Relaxed structures from a DFT study of an adlayer of OH on Si-terminated C49-TiSi2(021) (axes a < c < b)

They can include metastable forms and reference structures, such as a clean host or a free molecule. Learned potentials proposed many of the starting structures, and made any amorphous part.

A slab (H18O18Si60Ti30), relaxed in rev-vdW-DF2 with the first 50 atoms held:
126
Lattice="11.7086 0 0 -1.6479 11.592 0 0 0 25" pbc="T T F"
Si 1.822 2.099 6
Si 10.859 4.418 6
Si 8.188 6.736 6
Si 5.517 9.055 6
Si 2.845 11.373 6
Si 8.806 2.053 6.371
Si 6.135 4.371 6.371
Si 3.464 6.689 6.371
Si 0.793 9.008 6.371
Si 9.83 11.326 6.371
Ti 7.108 0.096 7.026
Ti 4.437 2.414 7.026
Ti 1.766 4.732 7.026
Ti -0.906 7.051 7.026
Ti 8.132 9.369 7.026
Ti 11.299 2.226 7.299
Ti 8.627 4.544 7.299
Ti 5.956 6.863 7.299
Ti 3.285 9.181 7.299
Ti 0.614 11.499 7.299
Si 9.6 0.269 7.954
Si 6.929 2.587 7.954
Si 4.258 4.906 7.954
Si 1.586 7.224 7.954
Si -1.085 9.543 7.954
Si 4.876 0.222 8.325
Si 2.205 2.541 8.325
Si -0.466 4.859 8.325
Si 8.571 7.177 8.325
Si 5.9 9.496 8.325
Si 0.732 0.844 9.162
Si 9.77 3.162 9.162
Si 7.098 5.481 9.162
Si 4.427 7.799 9.162
Si 1.756 10.117 9.162
Si 7.717 0.797 9.533
Si 5.045 3.115 9.533
Si 2.374 5.434 9.533
Si -0.297 7.752 9.533
Si 8.74 10.07 9.533
Ti 3.347 1.158 10.188
Ti 0.676 3.477 10.188
Ti 9.713 5.795 10.188
Ti 7.042 8.114 10.188
Ti 4.371 10.432 10.188
Ti 10.209 0.97 10.46
Ti 7.538 3.289 10.46
Ti 4.866 5.607 10.46
Ti 2.195 7.926 10.46
Ti -0.476 10.244 10.46
Si 5.856 1.373 11.127
Si 3.154 3.641 11.082
Si 0.486 5.981 11.137
Si 9.534 8.282 11.146
Si 6.894 10.584 11.162
Si 2.123 10.567 11.447
Si 1.097 1.24 11.467
Si 10.18 3.644 11.474
Si 7.455 5.96 11.525
Si 4.842 8.173 11.471
Si 8.725 1.99 12.328
Si 0.718 8.878 12.333
Si 6.059 4.272 12.437
Si 3.355 6.586 12.418
Si 9.682 11.203 12.402
Si 4.948 11.142 12.733
Si 3.94 1.832 12.847
Si 1.227 4.153 12.799
Si 10.293 6.468 12.756
Si 7.696 8.801 12.885
Ti 11.257 2.158 13.243
Ti 3.268 9.146 13.157
Ti 8.627 4.551 13.304
Ti 0.544 11.4 13.268
Ti 3.729 4.341 13.424
Ti 5.853 6.777 13.479
Ti 1.1 6.688 13.611
Ti 10.273 8.956 13.586
Ti 7.4 11.453 13.591
Ti 6.563 2.078 13.662
Si 1.959 2.294 14.2
Si 5.67 9.33 14.205
Si 3.014 11.531 14.19
Si -0.587 4.733 14.315
Si 9.333 2.662 14.888
Si 1.588 9.286 14.877
O 8.086 1.297 15.039
O 7.942 6.259 14.981
Si 3.788 7.482 15.019
O 0.214 8.182 15.016
O -0.761 10.833 15.079
Si 11.429 0.574 15.179
O 6.242 3.406 15.406
Si 5.435 4.958 15.403
O 2.356 6.518 15.39
Si 8.963 7.663 15.385
O 3.836 4.357 15.548
O 8.389 11.166 15.472
H 2.586 5.614 15.707
O 5.23 0.274 15.782
H 7.591 5.904 15.837
H 8.007 0.892 15.928
O 2.359 2.413 15.871
H -0.167 7.785 15.853
O 5.746 9.848 15.874
H 8.476 10.3 15.947
H -0.275 10.63 15.919
H 3.424 3.515 15.966
H 4.345 11.265 15.966
H 6.582 3.122 16.278
H 7.173 8.906 16.305
H 5.167 9.224 16.401
H 1.652 2.028 16.451
O 10.071 7.002 16.53
O 8.059 8.526 16.53
O 1.438 9.843 16.48
O 9.424 2.799 16.61
H 2.063 10.582 16.648
O 4.199 7.845 16.692
O 0.143 1.057 16.757
H 9.76 3.681 16.853
O 6.017 5.435 16.912
H 11.152 1.656 17.098
H 5.638 6.298 17.181
H 3.413 8.014 17.246
H 9.805 7.216 17.443

A slab (H18O18Si60Ti30), relaxed in rev-vdW-DF2 with the first 50 atoms held:
126
Lattice="11.7086 0 0 -1.6479 11.592 0 0 0 25" pbc="T T F"
Si 1.822 2.099 6
Si 10.859 4.418 6
Si 8.188 6.736 6
Si 5.517 9.055 6
Si 2.845 11.373 6
Si 8.806 2.053 6.371
Si 6.135 4.371 6.371
Si 3.464 6.689 6.371
Si 0.793 9.008 6.371
Si 9.83 11.326 6.371
Ti 7.108 0.096 7.026
Ti 4.437 2.414 7.026
Ti 1.766 4.732 7.026
Ti -0.906 7.051 7.026
Ti 8.132 9.369 7.026
Ti 11.299 2.226 7.299
Ti 8.627 4.544 7.299
Ti 5.956 6.863 7.299
Ti 3.285 9.181 7.299
Ti 0.614 11.499 7.299
Si 9.6 0.269 7.954
Si 6.929 2.587 7.954
Si 4.258 4.906 7.954
Si 1.586 7.224 7.954
Si -1.085 9.543 7.954
Si 4.876 0.222 8.325
Si 2.205 2.541 8.325
Si -0.466 4.859 8.325
Si 8.571 7.177 8.325
Si 5.9 9.496 8.325
Si 0.732 0.844 9.162
Si 9.77 3.162 9.162
Si 7.098 5.481 9.162
Si 4.427 7.799 9.162
Si 1.756 10.117 9.162
Si 7.717 0.797 9.533
Si 5.045 3.115 9.533
Si 2.374 5.434 9.533
Si -0.297 7.752 9.533
Si 8.74 10.07 9.533
Ti 3.347 1.158 10.188
Ti 0.676 3.477 10.188
Ti 9.713 5.795 10.188
Ti 7.042 8.114 10.188
Ti 4.371 10.432 10.188
Ti 10.209 0.97 10.46
Ti 7.538 3.289 10.46
Ti 4.866 5.607 10.46
Ti 2.195 7.926 10.46
Ti -0.476 10.244 10.46
Si 5.858 1.373 11.12
Si 3.15 3.649 11.078
Si 0.488 5.985 11.142
Si 9.541 8.28 11.144
Si 6.905 10.589 11.155
Si 2.114 10.567 11.441
Si 1.082 1.234 11.465
Si 10.152 3.62 11.469
Si 7.453 5.94 11.517
Si 4.838 8.165 11.463
Si 0.706 8.884 12.338
Si 8.718 1.961 12.383
Si 3.357 6.587 12.423
Si 9.651 11.219 12.443
Si 6.073 4.23 12.452
Si 4.94 11.118 12.658
Si 3.928 1.848 12.791
Si 1.23 4.175 12.803
Si 10.294 6.469 12.765
Si 7.694 8.777 12.826
Ti 11.262 2.17 13.242
Ti 3.264 9.157 13.155
Ti 8.618 4.545 13.312
Ti 0.538 11.415 13.266
Ti 3.733 4.347 13.424
Ti 5.877 6.743 13.464
Ti 1.115 6.708 13.622
Ti 10.256 8.967 13.587
Ti 6.529 1.998 13.73
Ti 7.326 11.388 13.711
Si 5.631 9.232 14.082
Si 2.994 11.542 14.097
Si 1.98 2.307 14.179
Si -0.59 4.723 14.331
Si 9.417 2.732 14.933
O 7.864 6.285 14.924
Si 1.619 9.323 14.892
O 0.219 8.234 15.038
O 8.171 1.371 15.071
Si 3.84 7.534 15.05
O -0.7 10.902 15.101
Si 11.497 0.65 15.199
Si 8.964 7.626 15.34
O 6.263 3.443 15.42
Si 5.422 4.971 15.403
O 2.383 6.569 15.391
O 6.049 10.21 15.444
O 5.492 0.595 15.481
O 3.825 4.375 15.55
O 8.488 11.24 15.538
H 2.61 5.665 15.714
H 4.531 11.524 15.733
O 2.412 2.411 15.85
H 7.53 5.931 15.789
H 3.383 3.523 15.946
H -0.1 7.894 15.91
H -0.208 10.702 15.936
H 8.085 1.02 15.981
H 8.605 10.37 15.986
H 10.434 6.098 16.136
H 6.635 9.686 16.051
H 6.32 3.038 16.309
H 1.689 2.06 16.44
O 9.932 6.865 16.522
O 8.024 8.566 16.459
O 1.449 9.845 16.512
O 9.534 2.806 16.661
O 4.308 7.821 16.684
H 2.075 10.554 16.749
O 0.234 1.153 16.77
O 5.981 5.508 16.898
H 9.69 3.715 16.97
H 11.244 1.767 17.094
H 5.552 6.373 17.108
H 3.562 8.031 17.276
H 8.072 8.226 17.373

A slab (H18O18Si60Ti30), relaxed in rev-vdW-DF2 with the first 50 atoms held:
126
Lattice="11.7086 0 0 -1.6479 11.592 0 0 0 25" pbc="T T F"
Si 1.822 2.099 6
Si 10.859 4.418 6
Si 8.188 6.736 6
Si 5.517 9.055 6
Si 2.845 11.373 6
Si 8.806 2.053 6.371
Si 6.135 4.371 6.371
Si 3.464 6.689 6.371
Si 0.793 9.008 6.371
Si 9.83 11.326 6.371
Ti 7.108 0.096 7.026
Ti 4.437 2.414 7.026
Ti 1.766 4.732 7.026
Ti -0.906 7.051 7.026
Ti 8.132 9.369 7.026
Ti 11.299 2.226 7.299
Ti 8.627 4.544 7.299
Ti 5.956 6.863 7.299
Ti 3.285 9.181 7.299
Ti 0.614 11.499 7.299
Si 9.6 0.269 7.954
Si 6.929 2.587 7.954
Si 4.258 4.906 7.954
Si 1.586 7.224 7.954
Si -1.085 9.543 7.954
Si 4.876 0.222 8.325
Si 2.205 2.541 8.325
Si -0.466 4.859 8.325
Si 8.571 7.177 8.325
Si 5.9 9.496 8.325
Si 0.732 0.844 9.162
Si 9.77 3.162 9.162
Si 7.098 5.481 9.162
Si 4.427 7.799 9.162
Si 1.756 10.117 9.162
Si 7.717 0.797 9.533
Si 5.045 3.115 9.533
Si 2.374 5.434 9.533
Si -0.297 7.752 9.533
Si 8.74 10.07 9.533
Ti 3.347 1.158 10.188
Ti 0.676 3.477 10.188
Ti 9.713 5.795 10.188
Ti 7.042 8.114 10.188
Ti 4.371 10.432 10.188
Ti 10.209 0.97 10.46
Ti 7.538 3.289 10.46
Ti 4.866 5.607 10.46
Ti 2.195 7.926 10.46
Ti -0.476 10.244 10.46
Si 5.83 1.374 11.118
Si 3.186 3.65 11.128
Si 0.518 5.972 11.123
Si 9.549 8.308 11.132
Si 6.871 10.606 11.113
Si 10.149 3.582 11.437
Si 4.81 8.204 11.432
Si 1.092 1.218 11.47
Si 7.419 5.911 11.479
Si 2.11 10.561 11.451
Si 8.691 1.957 12.309
Si 3.336 6.566 12.384
Si 0.717 8.849 12.364
Si 9.69 11.159 12.405
Si 6.051 4.289 12.51
Si 10.327 6.464 12.699
Si 4.924 11.155 12.705
Si 1.277 4.111 12.811
Si 7.664 8.794 12.816
Si 3.916 1.833 12.891
Ti 3.271 9.123 13.14
Ti 11.232 2.124 13.267
Ti 8.616 4.534 13.273
Ti 5.835 6.881 13.343
Ti 0.532 11.369 13.275
Ti 7.406 11.405 13.547
Ti 6.518 2.012 13.608
Ti 3.785 4.378 13.596
Ti 1.103 6.638 13.671
Ti 10.282 8.927 13.652
Si 10.99 4.557 14.143
Si 5.678 9.416 14.145
Si 3.021 11.52 14.209
Si 1.899 2.221 14.257
Si 8.351 6.917 14.286
Si 9.352 2.573 14.921
Si 3.769 7.364 14.927
Si 1.7 9.323 14.904
O 8.078 1.23 14.985
O 0.369 8.157 15.096
O -0.768 10.739 15.085
Si 11.42 0.483 15.171
Si 7.357 4.299 15.286
O 6.176 3.085 15.443
O 2.433 6.34 15.402
O 6.934 6.966 15.366
O 9.36 7.88 15.403
O 8.374 11.06 15.42
O -0.16 5.479 15.509
H 5.243 3.474 15.64
O 3.879 4.199 15.561
H 2.863 5.451 15.649
O 5.159 0.151 15.849
O 5.85 9.73 15.833
H 7.887 0.892 15.884
O 2.12 2.449 15.934
H 9.997 7.292 15.856
H 6.766 7.802 15.855
H 8.427 10.212 15.898
H -0.252 10.576 15.918
H 3.307 3.505 15.997
H 0.3 7.778 15.997
H 4.301 11.185 16.032
H 0.482 4.999 16.068
H 5.236 9.123 16.34
H 1.462 1.925 16.466
O 4.294 7.752 16.535
O 1.48 9.885 16.491
O 9.62 2.66 16.612
H 2.113 10.621 16.669
O 0.081 0.916 16.775
O 7.54 4.663 16.919
H 11.106 1.557 17.086
H 9.054 3.304 17.089
H 7.698 5.612 17.065
H 3.634 7.591 17.23

A slab (H18O18Si60Ti30), relaxed in rev-vdW-DF2 with the first 50 atoms held:
126
Lattice="11.7086 0 0 -1.6479 11.592 0 0 0 25" pbc="T T F"
Si 1.822 2.099 6
Si 10.859 4.418 6
Si 8.188 6.736 6
Si 5.517 9.055 6
Si 2.845 11.373 6
Si 8.806 2.053 6.371
Si 6.135 4.371 6.371
Si 3.464 6.689 6.371
Si 0.793 9.008 6.371
Si 9.83 11.326 6.371
Ti 7.108 0.096 7.026
Ti 4.437 2.414 7.026
Ti 1.766 4.732 7.026
Ti -0.906 7.051 7.026
Ti 8.132 9.369 7.026
Ti 11.299 2.226 7.299
Ti 8.627 4.544 7.299
Ti 5.956 6.863 7.299
Ti 3.285 9.181 7.299
Ti 0.614 11.499 7.299
Si 9.6 0.269 7.954
Si 6.929 2.587 7.954
Si 4.258 4.906 7.954
Si 1.586 7.224 7.954
Si -1.085 9.543 7.954
Si 4.876 0.222 8.325
Si 2.205 2.541 8.325
Si -0.466 4.859 8.325
Si 8.571 7.177 8.325
Si 5.9 9.496 8.325
Si 0.732 0.844 9.162
Si 9.77 3.162 9.162
Si 7.098 5.481 9.162
Si 4.427 7.799 9.162
Si 1.756 10.117 9.162
Si 7.717 0.797 9.533
Si 5.045 3.115 9.533
Si 2.374 5.434 9.533
Si -0.297 7.752 9.533
Si 8.74 10.07 9.533
Ti 3.347 1.158 10.188
Ti 0.676 3.477 10.188
Ti 9.713 5.795 10.188
Ti 7.042 8.114 10.188
Ti 4.371 10.432 10.188
Ti 10.209 0.97 10.46
Ti 7.538 3.289 10.46
Ti 4.866 5.607 10.46
Ti 2.195 7.926 10.46
Ti -0.476 10.244 10.46
Si 5.856 1.37 11.123
Si 3.152 3.647 11.079
Si 0.491 5.983 11.142
Si 9.533 8.278 11.15
Si 6.901 10.584 11.156
Si 2.122 10.566 11.444
Si 1.093 1.243 11.463
Si 10.165 3.634 11.473
Si 7.445 5.946 11.526
Si 4.847 8.172 11.47
Si 0.723 8.878 12.335
Si 8.703 2 12.352
Si 3.364 6.588 12.424
Si 9.676 11.2 12.391
Si 6.066 4.245 12.458
Si 4.96 11.116 12.691
Si 3.918 1.847 12.792
Si 1.232 4.156 12.803
Si 10.305 6.462 12.763
Si 7.699 8.809 12.892
Ti 11.255 2.152 13.242
Ti 3.28 9.148 13.152
Ti 8.619 4.551 13.32
Ti 0.533 11.407 13.262
Ti 3.73 4.34 13.427
Ti 5.863 6.795 13.49
Ti 1.119 6.697 13.621
Ti 10.278 8.963 13.58
Ti 7.403 11.46 13.594
Ti 6.517 2 13.725
Si 2.983 11.541 14.097
Si 1.96 2.287 14.197
Si 5.676 9.355 14.229
Si -0.584 4.696 14.322
Si 9.375 2.684 14.916
O 7.916 6.255 14.941
Si 1.632 9.333 14.889
O 8.139 1.322 15.04
Si 3.82 7.516 15.045
O 0.25 8.22 15.028
O -0.78 10.801 15.057
Si 11.413 0.542 15.175
Si 9.027 7.595 15.339
O 6.279 3.454 15.415
Si 5.433 4.98 15.406
O 2.379 6.547 15.405
O 5.459 0.599 15.475
O 8.371 11.145 15.461
O 3.836 4.362 15.551
H 2.612 5.64 15.713
H 4.478 11.496 15.744
H 7.585 5.904 15.807
O 5.652 10.107 15.791
H 8.079 0.883 15.914
O 2.364 2.408 15.87
H -0.083 7.869 15.892
H 8.365 10.259 15.924
H -0.304 10.597 15.901
H 3.417 3.523 15.967
H 10.516 6.065 16.114
H 6.409 3.075 16.306
H 1.657 2.012 16.443
O 8.137 8.561 16.435
O 10.029 6.841 16.502
H 5.367 9.433 16.453
O 1.436 9.854 16.505
O 9.49 2.76 16.642
O 0.151 1.02 16.747
O 4.262 7.857 16.703
H 2.015 10.605 16.735
H 9.755 3.649 16.936
O 5.987 5.49 16.912
H 11.17 1.636 17.084
H 5.58 6.357 17.14
H 3.489 8.01 17.278
H 8.244 8.301 17.368

A slab (H20O20Si60Ti30), relaxed in rev-vdW-DF2 with the first 50 atoms held:
130
Lattice="11.7086 0 0 -1.6479 11.592 0 0 0 25" pbc="T T F"
Si 1.822 2.099 6
Si 10.859 4.418 6
Si 8.188 6.736 6
Si 5.517 9.055 6
Si 2.845 11.373 6
Si 8.806 2.053 6.371
Si 6.135 4.371 6.371
Si 3.464 6.689 6.371
Si 0.793 9.008 6.371
Si 9.83 11.326 6.371
Ti 7.108 0.096 7.026
Ti 4.437 2.414 7.026
Ti 1.766 4.732 7.026
Ti -0.906 7.051 7.026
Ti 8.132 9.369 7.026
Ti 11.299 2.226 7.299
Ti 8.627 4.544 7.299
Ti 5.956 6.863 7.299
Ti 3.285 9.181 7.299
Ti 0.614 11.499 7.299
Si 9.6 0.269 7.954
Si 6.929 2.587 7.954
Si 4.258 4.906 7.954
Si 1.586 7.224 7.954
Si -1.085 9.543 7.954
Si 4.876 0.222 8.325
Si 2.205 2.541 8.325
Si -0.466 4.859 8.325
Si 8.571 7.177 8.325
Si 5.9 9.496 8.325
Si 0.732 0.844 9.162
Si 9.77 3.162 9.162
Si 7.098 5.481 9.162
Si 4.427 7.799 9.162
Si 1.756 10.117 9.162
Si 7.717 0.797 9.533
Si 5.045 3.115 9.533
Si 2.374 5.434 9.533
Si -0.297 7.752 9.533
Si 8.74 10.07 9.533
Ti 3.347 1.158 10.188
Ti 0.676 3.477 10.188
Ti 9.713 5.795 10.188
Ti 7.042 8.114 10.188
Ti 4.371 10.432 10.188
Ti 10.209 0.97 10.46
Ti 7.538 3.289 10.46
Ti 4.866 5.607 10.46
Ti 2.195 7.926 10.46
Ti -0.476 10.244 10.46
Si 5.845 1.376 11.127
Si 3.174 3.642 11.083
Si 0.483 5.996 11.129
Si 9.524 8.297 11.165
Si 6.9 10.574 11.159
Si 10.165 3.607 11.427
Si 1.097 1.215 11.462
Si 7.451 5.976 11.538
Si 4.843 8.195 11.466
Si 2.112 10.583 11.453
Si 8.712 1.943 12.286
Si 0.691 8.915 12.329
Si 6.063 4.292 12.433
Si 3.366 6.596 12.389
Si 9.72 11.184 12.461
Si 1.282 4.203 12.746
Si 4.948 11.149 12.73
Si 10.31 6.475 12.785
Si 3.947 1.848 12.897
Si 7.667 8.748 12.959
Ti 3.261 9.158 13.138
Ti 11.243 2.181 13.192
Ti 8.643 4.477 13.227
Ti 0.548 11.441 13.335
Ti 3.75 4.372 13.433
Ti 5.784 6.805 13.46
Ti 6.562 2.1 13.626
Ti 1.143 6.748 13.556
Ti 10.244 8.867 13.645
Ti 7.426 11.449 13.592
Si -0.612 4.58 14.139
Si 1.924 2.393 14.189
Si 5.671 9.383 14.221
Si 3.046 11.539 14.216
Si 9.22 2.568 14.783
Si 1.477 9.355 14.822
O 8.021 1.225 15.016
O 8.283 5.688 14.982
Si 3.709 7.535 15.027
O 0.202 8.12 14.997
Si 11.432 0.817 15.266
O -0.54 11.352 15.271
O 6.172 3.313 15.401
Si 5.518 4.95 15.433
O 2.322 6.483 15.36
Si 8.866 7.352 15.396
O 8.452 11.333 15.463
O 3.886 4.41 15.563
H 2.66 5.599 15.652
O 9.476 9.103 15.669
H 8.752 10.383 15.682
H 8.022 5.209 15.801
H -0.164 7.704 15.832
O 5.139 0.165 15.862
H 7.985 0.795 15.897
O 2.14 2.694 15.882
O -0.326 4.727 15.855
O 5.755 9.886 15.88
H 3.485 3.598 16.007
H 4.296 11.213 16.04
H 0.508 4.29 16.125
H -0.092 11.064 16.099
H 6.686 3.101 16.206
O 7.439 7.631 16.261
H 7.188 8.565 16.409
H 10.119 9.123 16.406
H 5.162 9.268 16.403
H 1.501 2.209 16.469
O 9.251 2.897 16.477
H 10.473 6.017 16.464
O 10.069 6.914 16.522
O 1.426 9.82 16.466
H 9.877 3.639 16.624
H 2.111 10.515 16.616
O 4.049 7.994 16.655
O -0.006 1.356 16.864
O 6.116 5.344 16.929
H 6.412 6.286 16.968
H 10.919 1.829 17.21
H 3.249 8.184 17.183

A slab (H20O20Si60Ti30), relaxed in rev-vdW-DF2 with the first 50 atoms held:
130
Lattice="11.7086 0 0 -1.6479 11.592 0 0 0 25" pbc="T T F"
Si 1.822 2.099 6
Si 10.859 4.418 6
Si 8.188 6.736 6
Si 5.517 9.055 6
Si 2.845 11.373 6
Si 8.806 2.053 6.371
Si 6.135 4.371 6.371
Si 3.464 6.689 6.371
Si 0.793 9.008 6.371
Si 9.83 11.326 6.371
Ti 7.108 0.096 7.026
Ti 4.437 2.414 7.026
Ti 1.766 4.732 7.026
Ti -0.906 7.051 7.026
Ti 8.132 9.369 7.026
Ti 11.299 2.226 7.299
Ti 8.627 4.544 7.299
Ti 5.956 6.863 7.299
Ti 3.285 9.181 7.299
Ti 0.614 11.499 7.299
Si 9.6 0.269 7.954
Si 6.929 2.587 7.954
Si 4.258 4.906 7.954
Si 1.586 7.224 7.954
Si -1.085 9.543 7.954
Si 4.876 0.222 8.325
Si 2.205 2.541 8.325
Si -0.466 4.859 8.325
Si 8.571 7.177 8.325
Si 5.9 9.496 8.325
Si 0.732 0.844 9.162
Si 9.77 3.162 9.162
Si 7.098 5.481 9.162
Si 4.427 7.799 9.162
Si 1.756 10.117 9.162
Si 7.717 0.797 9.533
Si 5.045 3.115 9.533
Si 2.374 5.434 9.533
Si -0.297 7.752 9.533
Si 8.74 10.07 9.533
Ti 3.347 1.158 10.188
Ti 0.676 3.477 10.188
Ti 9.713 5.795 10.188
Ti 7.042 8.114 10.188
Ti 4.371 10.432 10.188
Ti 10.209 0.97 10.46
Ti 7.538 3.289 10.46
Ti 4.866 5.607 10.46
Ti 2.195 7.926 10.46
Ti -0.476 10.244 10.46
Si 5.857 1.371 11.119
Si 3.167 3.652 11.072
Si 0.487 6.002 11.129
Si 9.521 8.301 11.165
Si 6.913 10.586 11.162
Si 10.154 3.597 11.427
Si 2.099 10.562 11.448
Si 1.087 1.2 11.46
Si 7.424 5.952 11.494
Si 4.838 8.176 11.465
Si 8.694 1.954 12.339
Si 6.049 4.244 12.426
Si 3.352 6.609 12.449
Si 0.689 8.882 12.357
Si 9.72 11.168 12.497
Si 1.278 4.187 12.715
Si 10.275 6.475 12.72
Si 4.977 11.15 12.707
Si 3.924 1.857 12.768
Si 7.682 8.735 12.964
Ti 3.3 9.176 13.149
Ti 11.265 2.183 13.208
Ti 8.594 4.505 13.187
Ti 0.544 11.426 13.332
Ti 3.753 4.36 13.433
Ti 5.824 6.752 13.447
Ti 6.499 2.051 13.736
Ti 1.093 6.693 13.666
Ti 10.227 8.843 13.683
Ti 7.431 11.459 13.659
Si 11.021 4.575 14.056
Si 3.014 11.563 14.099
Si 1.974 2.351 14.155
Si 5.685 9.33 14.17
O 7.871 5.9 14.729
Si 9.288 2.711 14.843
Si 1.535 9.44 14.839
O 8.099 1.336 15.05
O 0.247 8.165 15.029
Si 3.77 7.664 15.071
Si 11.489 0.865 15.297
O -0.507 11.362 15.349
O 5.396 0.816 15.437
O 0.065 5.348 15.383
O 2.398 6.644 15.429
Si 8.706 7.43 15.359
O 6.198 3.544 15.479
Si 5.354 5.094 15.469
H 7.793 5.273 15.48
O 8.52 11.369 15.508
O 3.77 4.452 15.566
H 2.637 5.728 15.714
O 9.534 9.078 15.74
O 2.441 2.411 15.847
O 6.003 9.908 15.767
H 8.813 10.43 15.752
H 7.952 0.912 15.922
H 4.728 1.352 15.912
H 3.33 3.596 15.948
H -0.623 5.817 15.938
H 0.206 7.794 15.934
H 0.032 11.316 16.167
H 6.609 3.317 16.337
H 5.243 9.627 16.34
H 1.662 2.26 16.448
H 7.01 8.62 16.351
H 10.249 9.144 16.4
O 9.7 6.519 16.478
O 7.452 7.736 16.463
O 1.514 9.831 16.497
O 9.342 3.008 16.558
H 9.567 3.939 16.738
O 4.023 8.293 16.68
O 0.059 1.506 16.848
H 6.359 6.461 16.907
H 2.344 9.546 16.935
O 5.79 5.642 16.985
H 11.025 2.1 17.099
H 4.339 7.61 17.304
H 9.479 6.761 17.396

A slab (H20O20Si60Ti30), relaxed in rev-vdW-DF2 with the first 50 atoms held:
130
Lattice="11.7086 0 0 -1.6479 11.592 0 0 0 25" pbc="T T F"
Si 1.822 2.099 6
Si 10.859 4.418 6
Si 8.188 6.736 6
Si 5.517 9.055 6
Si 2.845 11.373 6
Si 8.806 2.053 6.371
Si 6.135 4.371 6.371
Si 3.464 6.689 6.371
Si 0.793 9.008 6.371
Si 9.83 11.326 6.371
Ti 7.108 0.096 7.026
Ti 4.437 2.414 7.026
Ti 1.766 4.732 7.026
Ti -0.906 7.051 7.026
Ti 8.132 9.369 7.026
Ti 11.299 2.226 7.299
Ti 8.627 4.544 7.299
Ti 5.956 6.863 7.299
Ti 3.285 9.181 7.299
Ti 0.614 11.499 7.299
Si 9.6 0.269 7.954
Si 6.929 2.587 7.954
Si 4.258 4.906 7.954
Si 1.586 7.224 7.954
Si -1.085 9.543 7.954
Si 4.876 0.222 8.325
Si 2.205 2.541 8.325
Si -0.466 4.859 8.325
Si 8.571 7.177 8.325
Si 5.9 9.496 8.325
Si 0.732 0.844 9.162
Si 9.77 3.162 9.162
Si 7.098 5.481 9.162
Si 4.427 7.799 9.162
Si 1.756 10.117 9.162
Si 7.717 0.797 9.533
Si 5.045 3.115 9.533
Si 2.374 5.434 9.533
Si -0.297 7.752 9.533
Si 8.74 10.07 9.533
Ti 3.347 1.158 10.188
Ti 0.676 3.477 10.188
Ti 9.713 5.795 10.188
Ti 7.042 8.114 10.188
Ti 4.371 10.432 10.188
Ti 10.209 0.97 10.46
Ti 7.538 3.289 10.46
Ti 4.866 5.607 10.46
Ti 2.195 7.926 10.46
Ti -0.476 10.244 10.46
Si 5.835 1.32 11.096
Si 3.186 3.654 11.095
Si 0.487 5.98 11.116
Si 9.561 8.307 11.136
Si 6.835 10.598 11.15
Si 1.072 1.259 11.463
Si 10.139 3.618 11.457
Si 7.532 5.986 11.532
Si 4.8 8.218 11.515
Si 2.173 10.537 11.562
Si 8.685 1.969 12.309
Si 6.093 4.284 12.298
Si 9.64 11.23 12.388
Si 3.48 6.568 12.487
Si 0.756 8.911 12.492
Si 3.907 1.838 12.66
Si 10.375 6.526 12.745
Si 7.691 8.817 12.742
Si 1.362 4.135 12.764
Si 4.866 11.104 12.769
Ti 11.202 2.169 13.245
Ti 8.646 4.558 13.315
Ti 0.484 11.484 13.266
Ti 6.423 2.054 13.484
Ti 3.913 4.27 13.52
Ti 1.195 6.616 13.466
Ti 6.017 6.794 13.451
Ti 3.261 9.01 13.546
Ti 10.211 9.065 13.604
Ti 7.363 11.431 13.553
Si -0.531 4.604 14.133
Si 1.929 2.321 14.25
Si 5.787 9.274 14.218
Si 4.384 0.312 14.582
Si 9.167 2.585 14.835
O 5.396 3.306 14.939
Si 6.608 4.558 14.926
O 7.882 1.305 15.028
Si 0.569 8.593 15
O -0.849 10.931 15.059
Si 11.33 0.634 15.19
O 8.855 5.899 15.201
O 3.315 5.223 15.296
Si 7.771 7.221 15.288
O 3.244 10.421 15.329
O 8.994 8.538 15.402
Si 4.48 6.529 15.459
O 8.303 11.138 15.467
H 5.081 2.586 15.637
O 0.987 6.99 15.579
O 3.465 7.886 15.56
H 8.574 10.184 15.582
H 9.698 5.816 15.718
H 4.123 10.357 15.8
H -0.286 10.676 15.848
H 7.697 1.035 15.949
O 2.178 2.675 15.936
O -0.502 4.924 15.855
O 5.781 9.8 15.877
O 4.47 1.296 16.037
H 2.915 4.698 16.022
H 0.363 6.343 16.009
H 2.65 7.67 16.068
H 6.549 10.344 16.14
H 9.486 8.426 16.241
H 3.577 1.688 16.253
O 0.951 9.547 16.348
H 1.86 9.944 16.281
H 10.763 4.195 16.358
H 1.436 2.265 16.454
O 9.388 2.885 16.531
O 6.896 4.448 16.628
O 0.003 1.123 16.774
H 8.59 3.347 16.887
H 7.335 5.272 16.949
O 7.497 7.195 16.962
H 10.993 1.679 17.141
O 4.829 6.385 17.11
H 6.552 7.309 17.211
H 5.293 5.548 17.316
